Relaxed structures: Pnma GeSe(100) on Fm-3m RbH(110)

7 cells of GeSe(100) on 5 of RbH(110), with [011] along [001]; the film is strained by +4.5% and −0.8% in the plane and −0.6% along its normal. The learned potential PET-MAD placed the film on the substrate, for up to three pairs of terminations. DFT then relaxed up to 6 Å on each side of the interface, with the rest of the substrate held and the rest of the film rigid, and the same atoms of each slab alone.

The interface (70 Ge, 45 H, 45 Rb and 70 Se atoms), relaxed in r2SCAN+rVV10:
230
Lattice="0 5.9607 0 -21.0742 0 0 0 0 57.6" pbc="T T F"
Rb -16.861 5.96 6.827
Rb -12.646 5.96 6.827
Rb -8.431 5.96 6.827
Rb -4.216 5.96 6.827
Rb -0.002 5.96 6.827
H -21.071 2.979 7.001
H -16.856 2.979 7.001
H -12.642 2.979 7.001
H -8.427 2.979 7.001
H -4.212 2.979 7.001
H -18.974 5.958 8.806
H -14.759 5.958 8.806
H -10.544 5.958 8.806
H -6.33 5.958 8.806
H -2.115 5.958 8.806
Rb -18.958 2.987 8.921
Rb -14.743 2.987 8.921
Rb -10.528 2.987 8.921
Rb -6.313 2.987 8.921
Rb -2.099 2.987 8.921
Rb -16.875 5.96 11.001
Rb -12.66 5.96 11.001
Rb -8.446 5.96 11.001
Rb -4.231 5.96 11.001
Rb -0.016 5.96 11.001
H -16.86 2.976 11.075
H -12.645 2.976 11.075
H -8.43 2.976 11.075
H -4.215 2.976 11.075
H -0.001 2.976 11.075
H -18.967 0 13.117
H -14.752 0 13.117
H -10.537 0 13.117
H -6.322 0 13.117
H -2.107 0 13.117
Rb -18.967 2.98 13.117
Rb -14.752 2.98 13.117
Rb -10.537 2.98 13.117
Rb -6.322 2.98 13.117
Rb -2.107 2.98 13.117
Rb -16.859 0 15.224
Rb -12.645 0 15.224
Rb -8.43 0 15.224
Rb -4.215 0 15.224
Rb 0 0 15.224
H -16.859 2.98 15.224
H -12.645 2.98 15.224
H -8.43 2.98 15.224
H -4.215 2.98 15.224
H 0 2.98 15.224
H -18.967 0 17.331
H -14.752 0 17.331
H -10.537 0 17.331
H -6.322 0 17.331
H -2.107 0 17.331
Rb -18.967 2.98 17.331
Rb -14.752 2.98 17.331
Rb -10.537 2.98 17.331
Rb -6.322 2.98 17.331
Rb -2.107 2.98 17.331
Rb -8.47 0.067 19.317
H -16.889 2.894 19.329
H -12.586 2.857 19.349
H -8.432 3.035 19.339
Rb -0.079 5.907 19.436
Rb -4.095 0.174 19.453
H -4.119 3.155 19.543
Rb -12.653 5.843 19.45
Rb -16.824 5.876 19.48
H -0.194 2.926 19.565
Rb -6.37 3.311 21.177
Rb -18.959 2.776 21.312
H -6.341 0.367 21.374
Rb -10.569 2.917 21.409
H -19.062 5.644 21.376
H -14.697 5.506 21.467
H -10.361 5.851 21.495
Rb -14.723 2.539 21.586
H -2.121 0.222 21.767
Rb -2.139 3.225 21.99
H -17.06 2.078 23.065
H -12.478 2.565 23.224
Rb -8.356 0.402 23.503
Rb -16.813 5.114 23.467
Rb -20.658 0.386 23.568
Rb -4.474 0.404 23.649
Rb -12.684 5.567 23.608
H -7.52 3.583 23.729
H -5.196 3.682 23.693
H -0.121 3.343 24.126
Ge -6.315 3.024 24.728
Ge -21.067 2.862 25.88
Se -2.596 2.249 25.955
Se -6.45 5.05 26.136
Ge -2.542 5.565 26.2
Ge -17.824 0.761 26.269
Se -17.97 3.239 26.318
Ge -14.909 3.815 26.345
Se -15.234 0.459 26.426
Ge -11.876 1.418 26.386
Ge -9.02 4.794 26.386
Se -9.346 1.388 26.568
Se -12.242 3.903 26.594
Se -0.115 5.308 26.553
Se -6.166 1.713 28.506
Ge -2.682 2.515 28.547
Se -3.164 5.202 28.56
Se -18.216 0.193 28.687
Se -12.262 0.916 28.811
Se -0.177 2.467 28.814
Se -15.215 3.457 28.773
Ge -17.881 3.571 28.783
Se -9.139 4.351 28.799
Ge -5.795 5.238 28.76
Ge -14.846 0.898 28.955
Ge -20.8 0.045 29.113
Ge -8.588 1.745 29.053
Ge -11.776 4.346 29.057
Ge -1.971 0.514 31.668
Ge -17.024 1.365 31.668
Ge -11.002 2.217 31.668
Ge -4.981 3.068 31.668
Ge -20.034 3.92 31.668
Ge -14.013 4.771 31.668
Ge -7.992 5.623 31.668
Se -4.564 0.52 31.93
Se -19.616 1.371 31.93
Se -13.595 2.223 31.93
Se -7.574 3.074 31.93
Se -1.553 3.926 31.93
Se -16.606 4.777 31.93
Se -10.585 5.629 31.93
Se -7.574 0.094 34.145
Se -1.552 0.945 34.145
Se -16.605 1.797 34.145
Se -10.584 2.648 34.145
Se -4.563 3.5 34.145
Se -19.616 4.351 34.145
Se -13.595 5.203 34.145
Ge -4.981 0.086 34.407
Ge -20.035 0.937 34.407
Ge -14.013 1.789 34.407
Ge -7.992 2.64 34.407
Ge -1.971 3.492 34.407
Ge -17.024 4.343 34.407
Ge -11.003 5.195 34.407
Ge -17.798 0.443 37.093
Ge -11.777 1.294 37.093
Ge -5.756 2.146 37.093
Ge -20.809 2.997 37.093
Ge -14.787 3.849 37.093
Ge -8.766 4.7 37.093
Ge -2.745 5.552 37.093
Se -15.204 0.437 37.352
Se -9.183 1.288 37.352
Se -3.162 2.14 37.352
Se -18.215 2.991 37.352
Se -12.193 3.843 37.352
Se -6.172 4.695 37.352
Se -0.151 5.546 37.352
Se -18.214 0.011 39.568
Se -12.193 0.863 39.568
Se -6.171 1.714 39.568
Se -0.15 2.566 39.568
Se -15.203 3.417 39.568
Se -9.182 4.269 39.568
Se -3.161 5.12 39.568
Ge -20.807 0.018 39.828
Ge -14.786 0.869 39.828
Ge -8.765 1.721 39.828
Ge -2.743 2.572 39.828
Ge -17.796 3.424 39.828
Ge -11.775 4.275 39.828
Ge -5.754 5.127 39.828
Ge -1.971 0.514 42.512
Ge -17.024 1.365 42.512
Ge -11.002 2.217 42.512
Ge -4.981 3.068 42.512
Ge -20.034 3.92 42.512
Ge -14.013 4.771 42.512
Ge -7.992 5.623 42.512
Se -4.564 0.52 42.774
Se -19.616 1.371 42.774
Se -13.595 2.223 42.774
Se -7.574 3.074 42.774
Se -1.553 3.926 42.774
Se -16.606 4.777 42.774
Se -10.585 5.629 42.774
Se -7.574 0.094 44.988
Se -1.552 0.945 44.988
Se -16.605 1.797 44.988
Se -10.584 2.648 44.988
Se -4.563 3.5 44.988
Se -19.616 4.351 44.988
Se -13.595 5.203 44.988
Ge -4.981 0.086 45.251
Ge -20.035 0.937 45.251
Ge -14.013 1.789 45.251
Ge -7.992 2.64 45.251
Ge -1.971 3.492 45.251
Ge -17.024 4.343 45.251
Ge -11.003 5.195 45.251
Ge -17.816 0.468 48.076
Ge -11.794 1.319 48.076
Ge -5.773 2.171 48.076
Ge -20.826 3.022 48.076
Ge -14.805 3.874 48.076
Ge -8.784 4.725 48.076
Ge -2.763 5.577 48.076
Se -15.207 0.468 48.272
Se -9.185 1.32 48.272
Se -3.164 2.171 48.272
Se -18.217 3.023 48.272
Se -12.196 3.874 48.272
Se -6.175 4.726 48.272
Se -0.154 5.577 48.272
Se -18.228 0.038 50.531
Se -12.207 0.889 50.531
Se -6.186 1.741 50.531
Se -0.165 2.592 50.531
Se -15.217 3.444 50.531
Se -9.196 4.295 50.531
Se -3.175 5.147 50.531
Ge -20.837 0.033 50.724
Ge -14.816 0.884 50.724
Ge -8.795 1.736 50.724
Ge -2.774 2.587 50.724
Ge -17.827 3.439 50.724
Ge -11.806 4.29 50.724
Ge -5.784 5.142 50.724

The strained slab of Pnma GeSe(100) alone (70 Ge and 70 Se atoms), relaxed in r2SCAN+rVV10:
140
Lattice="0 5.9607 0 -21.0742 0 0 0 0 38.4" pbc="T T F"
Ge -17.892 0.404 6.975
Ge -11.872 1.255 6.974
Ge -5.849 2.108 6.975
Ge -20.903 2.958 6.975
Ge -14.882 3.808 6.974
Ge -8.861 4.662 6.974
Ge -2.839 5.515 6.973
Se -15.291 0.404 7.161
Se -9.27 1.258 7.159
Se -3.248 2.111 7.158
Se -18.301 2.961 7.16
Se -12.28 3.812 7.159
Se -6.259 4.665 7.158
Se -0.238 5.515 7.159
Se -12.275 0.835 9.425
Se -6.252 1.688 9.426
Se -0.231 2.539 9.425
Se -15.285 3.389 9.425
Se -9.264 4.242 9.425
Se -3.242 5.096 9.424
Se -18.294 5.945 9.426
Ge -14.879 0.836 9.631
Ge -8.857 1.689 9.628
Ge -2.836 2.542 9.627
Ge -17.889 3.391 9.629
Ge -11.869 4.242 9.629
Ge -5.847 5.094 9.628
Ge -20.898 5.946 9.628
Ge -2.032 0.462 12.407
Ge -17.085 1.313 12.407
Ge -11.064 2.165 12.407
Ge -5.043 3.016 12.407
Ge -20.096 3.868 12.407
Ge -14.075 4.719 12.407
Ge -8.053 5.571 12.407
Se -4.625 0.468 12.669
Se -19.678 1.319 12.669
Se -13.657 2.171 12.669
Se -7.636 3.022 12.669
Se -1.614 3.874 12.669
Se -16.667 4.725 12.669
Se -10.646 5.577 12.669
Se -7.635 0.042 14.883
Se -1.614 0.893 14.883
Se -16.667 1.744 14.883
Se -10.646 2.596 14.883
Se -4.625 3.448 14.883
Se -19.678 4.299 14.883
Se -13.656 5.151 14.883
Ge -5.043 0.034 15.146
Ge -20.096 0.885 15.146
Ge -14.075 1.737 15.146
Ge -8.054 2.588 15.146
Ge -2.032 3.44 15.146
Ge -17.085 4.291 15.146
Ge -11.064 5.143 15.146
Ge -17.86 0.391 17.831
Ge -11.838 1.242 17.831
Ge -5.817 2.094 17.831
Ge -20.87 2.945 17.831
Ge -14.849 3.797 17.831
Ge -8.828 4.648 17.831
Ge -2.806 5.5 17.831
Se -15.265 0.385 18.091
Se -9.244 1.236 18.091
Se -3.223 2.088 18.091
Se -18.276 2.939 18.091
Se -12.255 3.791 18.091
Se -6.234 4.643 18.091
Se -0.213 5.494 18.091
Se -12.254 0.811 20.306
Se -6.233 1.662 20.306
Se -0.212 2.514 20.306
Se -15.265 3.365 20.306
Se -9.244 4.217 20.306
Se -3.222 5.068 20.306
Se -18.275 5.92 20.306
Ge -14.847 0.817 20.566
Ge -8.826 1.668 20.566
Ge -2.805 2.52 20.566
Ge -17.858 3.371 20.566
Ge -11.837 4.223 20.566
Ge -5.816 5.074 20.566
Ge -20.868 5.926 20.566
Ge -2.032 0.462 23.25
Ge -17.085 1.313 23.25
Ge -11.064 2.165 23.25
Ge -5.043 3.016 23.25
Ge -20.096 3.868 23.25
Ge -14.075 4.719 23.25
Ge -8.053 5.571 23.25
Se -4.625 0.468 23.513
Se -19.678 1.319 23.513
Se -13.657 2.171 23.513
Se -7.636 3.022 23.513
Se -1.614 3.874 23.513
Se -16.667 4.725 23.513
Se -10.646 5.577 23.513
Se -7.635 0.042 25.727
Se -1.614 0.893 25.727
Se -16.667 1.744 25.727
Se -10.646 2.596 25.727
Se -4.625 3.448 25.727
Se -19.678 4.299 25.727
Se -13.656 5.151 25.727
Ge -5.043 0.034 25.99
Ge -20.096 0.885 25.99
Ge -14.075 1.737 25.99
Ge -8.054 2.588 25.99
Ge -2.032 3.44 25.99
Ge -17.085 4.291 25.99
Ge -11.064 5.143 25.99
Ge -17.877 0.416 28.815
Ge -11.856 1.267 28.815
Ge -5.835 2.119 28.815
Ge -20.888 2.97 28.815
Ge -14.867 3.822 28.815
Ge -8.845 4.673 28.815
Ge -2.824 5.525 28.815
Se -15.268 0.416 29.011
Se -9.247 1.268 29.011
Se -3.226 2.119 29.011
Se -18.279 2.971 29.011
Se -12.258 3.822 29.011
Se -6.236 4.674 29.011
Se -0.215 5.525 29.011
Se -12.268 0.837 31.27
Se -6.247 1.689 31.27
Se -0.226 2.54 31.27
Se -15.279 3.392 31.27
Se -9.258 4.243 31.27
Se -3.237 5.095 31.27
Se -18.29 5.946 31.27
Ge -14.878 0.832 31.463
Ge -8.857 1.683 31.463
Ge -2.835 2.535 31.463
Ge -17.888 3.386 31.463
Ge -11.867 4.238 31.463
Ge -5.846 5.09 31.463
Ge -20.899 5.941 31.463
